Relaxed structures: Tl(0001) on TaN-ended Ta2N(−12−11) (ε-Fe2N structure)

The metal film is strained to fit the substrate, and the learned potential PET-MAD placed it. DFT then relaxed the substrate's upper half and the film's two nearest planes, with the rest of the film rigid.

The strained film alone (40 Tl atoms), relaxed in r2SCAN+rVV10:
40
Lattice="7.2167 0 0 -2.8489 14.1494 0 0 0 30.2282" pbc="T T F"
Tl 3.984 2.372 16.225
Tl 2.049 5.116 16.22
Tl 0.443 2.24 16.339
Tl 5.692 5.1 16.327
Tl 0.081 7.92 16.286
Tl 3.689 7.929 16.278
Tl 1.707 10.735 16.319
Tl -1.934 10.785 16.344
Tl -0.333 13.588 16.308
Tl 3.138 13.636 16.276
Tl 5.778 2.003 19.041
Tl -2.25 13.334 19.036
Tl 2.236 1.975 19.068
Tl 0.244 4.806 19.058
Tl 3.806 4.828 19.051
Tl 1.828 7.632 19.058
Tl 5.431 7.645 19.059
Tl -0.182 10.479 19.074
Tl 3.418 10.465 19.106
Tl 1.392 13.283 19.071
Tl 0.321 1.219 21.759
Tl 3.929 1.219 21.759
Tl 1.916 4.049 21.759
Tl 5.524 4.049 21.759
Tl -0.097 6.879 21.759
Tl 3.511 6.879 21.759
Tl 1.498 9.709 21.759
Tl 5.106 9.709 21.759
Tl -0.515 12.538 21.759
Tl 3.093 12.538 21.759
Tl 2.194 0.276 24.517
Tl 5.803 0.276 24.517
Tl 0.181 3.105 24.517
Tl 3.79 3.105 24.517
Tl 1.777 5.935 24.517
Tl 5.385 5.935 24.517
Tl -0.237 8.765 24.517
Tl 3.372 8.765 24.517
Tl -2.25 11.595 24.517
Tl 1.359 11.595 24.517

The substrate's slab alone (24 N and 48 Ta atoms), relaxed in r2SCAN+rVV10:
72
Lattice="7.2167 0 0 -2.8489 14.1494 0 0 0 30.2282" pbc="T T F"
N 6.69 0.43 5.5
N 5.266 7.505 5.5
N -0.261 4.167 6.297
Ta -0.525 6.339 6.347
N 1.656 6.509 6.298
N -1.685 11.241 6.297
Ta -1.95 13.413 6.347
N 0.232 13.583 6.298
Ta 2.795 1.505 6.499
Ta 4.869 4.039 6.504
Ta 1.37 8.58 6.499
Ta 3.445 11.113 6.504
Ta -0.062 2.023 6.606
Ta 3.796 6.739 6.606
Ta -1.487 9.098 6.606
Ta 2.372 13.814 6.606
Ta 1.805 4.431 6.736
Ta 0.38 11.505 6.736
N 3.317 3.191 7.622
N 1.892 10.266 7.622
Ta 4.836 1.95 8.574
Ta -0.414 4.303 8.619
Ta 1.492 6.631 8.619
Ta 3.411 9.024 8.574
Ta -1.838 11.378 8.619
Ta 0.067 13.706 8.619
N -0.253 2.177 8.788
N 3.608 6.893 8.788
N -1.678 9.251 8.788
N 2.184 13.968 8.788
Ta 7.17 0.038 8.975
Ta 1.884 2.397 8.974
Ta 3.814 4.754 8.974
Ta 5.746 7.113 8.975
Ta 0.46 9.472 8.974
Ta 2.39 11.829 8.974
N 0.001 5.907 9.959
N -1.424 12.982 9.959
Ta -0.457 2.344 10.932
Ta 1.467 4.707 10.914
Ta 3.403 7.059 10.931
Ta -1.881 9.418 10.932
Ta 0.042 11.781 10.914
Ta 1.978 14.133 10.931
N 1.685 2.59 11.16
N 3.584 4.91 11.16
N 0.261 9.665 11.16
N 2.16 11.985 11.16
Ta 1.853 0.436 11.288
Ta 3.825 2.776 11.314
Ta 5.729 5.171 11.288
Ta 0.428 7.511 11.288
Ta 2.401 9.85 11.314
Ta 4.305 12.246 11.288
N 5.332 1.541 12.314
N 3.908 8.616 12.314
Ta 6.848 0.3 13.179
Ta 1.475 2.693 13.248
Ta 3.443 5.096 13.248
Ta 5.424 7.375 13.179
Ta 0.051 9.767 13.248
Ta 2.018 12.17 13.248
Ta 3.791 0.716 13.467
Ta 5.837 3.216 13.465
Ta 0.529 5.474 13.455
Ta 2.366 7.79 13.467
Ta 4.413 10.291 13.465
Ta -0.896 12.549 13.455
N 1.712 0.566 13.632
N 5.575 5.284 13.633
N 0.287 7.64 13.632
N 4.15 12.359 13.633

The strained film alone (40 Tl atoms), relaxed in r2SCAN+rVV10:
40
Lattice="7.2167 0 0 -2.8489 14.1494 0 0 0 30.2282" pbc="T T F"
Tl 0.438 1.604 16.007
Tl 4.046 1.604 16.007
Tl 2.033 4.434 16.007
Tl 5.642 4.434 16.007
Tl 0.02 7.264 16.007
Tl 3.629 7.264 16.007
Tl -1.993 10.094 16.006
Tl 1.615 10.094 16.007
Tl -0.398 12.923 16.007
Tl 3.211 12.923 16.007
Tl 2.327 1.111 18.774
Tl 5.935 1.111 18.774
Tl 0.314 3.941 18.774
Tl 3.922 3.941 18.774
Tl 1.909 6.77 18.774
Tl 5.517 6.77 18.774
Tl -0.104 9.6 18.774
Tl 3.505 9.6 18.774
Tl -2.117 12.43 18.774
Tl 1.491 12.43 18.774
Tl 0.531 1.73 21.426
Tl 4.139 1.73 21.426
Tl 2.126 4.56 21.426
Tl 5.734 4.56 21.426
Tl 0.113 7.39 21.426
Tl 3.721 7.39 21.426
Tl -1.9 10.219 21.426
Tl 1.708 10.219 21.426
Tl -0.305 13.049 21.426
Tl 3.303 13.049 21.426
Tl 2.404 0.787 24.185
Tl 6.013 0.787 24.185
Tl 0.391 3.616 24.185
Tl 4 3.616 24.185
Tl 1.987 6.446 24.185
Tl 5.595 6.446 24.185
Tl -0.027 9.276 24.185
Tl 3.582 9.276 24.185
Tl -2.04 12.106 24.185
Tl 1.569 12.106 24.185
